Relaxed surfaces of Ag13I15Cu4Te3 (Pmm2)

Miller indices refer to the conventional cell with roughly a = 13.4 Å, b = 13.4 Å, c = 6.3 Å. A slab's termination, or an adsorbate's site, needn't be the most stable one. Unless it was free, the lattice is the bulk crystal's, which may come from another functional.

A (111) slab (26 Ag, 8 Cu, 30 I and 6 Te atoms), relaxed in r2SCAN+rVV10 with the first 26 atoms held:
70
Lattice="14.3717 0 0 2.9623 14.5608 0 0 0 24.5871" pbc="T T F"
Ag 0.852 1.109 10.249
Ag 7.58 10.68 10.337
I 8.746 5.49 10.837
I 12.47 0.852 10.887
I 4.845 10.406 10.967
Ag 14.615 12.715 11.089
Cu 8.035 3.008 11.235
Cu 4.218 7.897 11.218
Te 5.562 2.833 11.637
I 1.678 7.711 11.629
I 11.995 12.218 11.833
Ag 15.223 5.025 11.954
Ag 4.722 0.321 12.057
I 8.958 9.725 12.53
I 4.921 14.384 12.538
I 12.47 4.732 12.577
Cu 11.791 2.244 12.99
Cu 4.218 11.931 12.975
Ag 8.206 7.123 13.079
Te 9.277 2.128 13.257
I 5.346 6.965 13.342
I 16.05 11.756 13.39
Ag 11.503 14.165 13.735
Ag 4.722 4.237 13.762
Ag 15.203 9.129 13.899
I 12.458 9.013 14.165
I 11.411 12.302 6.845
I 15.834 7.591 6.886
I 4.661 2.202 7.245
I 8.112 9.271 7.959
I 4.378 14.094 7.984
Te 13.156 4.101 8.156
Cu 14.877 5.898 8.335
Cu 3.786 0.232 8.465
Ag 10.701 10.287 8.507
I 15.076 11.415 8.677
I 8.681 1.666 9.107
I 4.721 6.596 9.066
Ag 14.683 8.616 9.198
Ag 4.376 3.864 9.405
Ag 3.219 12.056 9.449
Ag 11.399 13.3 9.371
Ag 11.079 2.931 9.496
Te 1.279 3.775 9.581
Ag 11.555 5.661 9.817
I 8.315 13.346 9.81
Ag 7.14 7.708 10.049
I 12.03 8.399 10.06
I 1.892 4.307 14.448
Ag 3.6 8.711 14.612
I 8.602 13.857 14.577
Ag 7.626 3.738 14.714
Ag 14.745 13.782 14.694
Ag 8.34 10.976 14.937
Ag 11.929 6.379 14.981
I 5.371 10.859 15.119
Ag 14.109 0.892 15.172
Ag 13.518 3.702 15.247
Ag 4.932 13.544 15.392
Te 11.519 1.812 15.467
I 9.095 6.005 15.471
Cu 3.973 0.914 15.727
Cu 14.96 5.943 15.913
Ag 11.108 10.63 15.94
I 12.481 13.01 16.21
I 5.422 3.027 16.26
I 1.701 8.163 16.479
Te 1.793 1.126 16.928
I 13.032 5.459 17.449
I 8.959 10.03 17.436
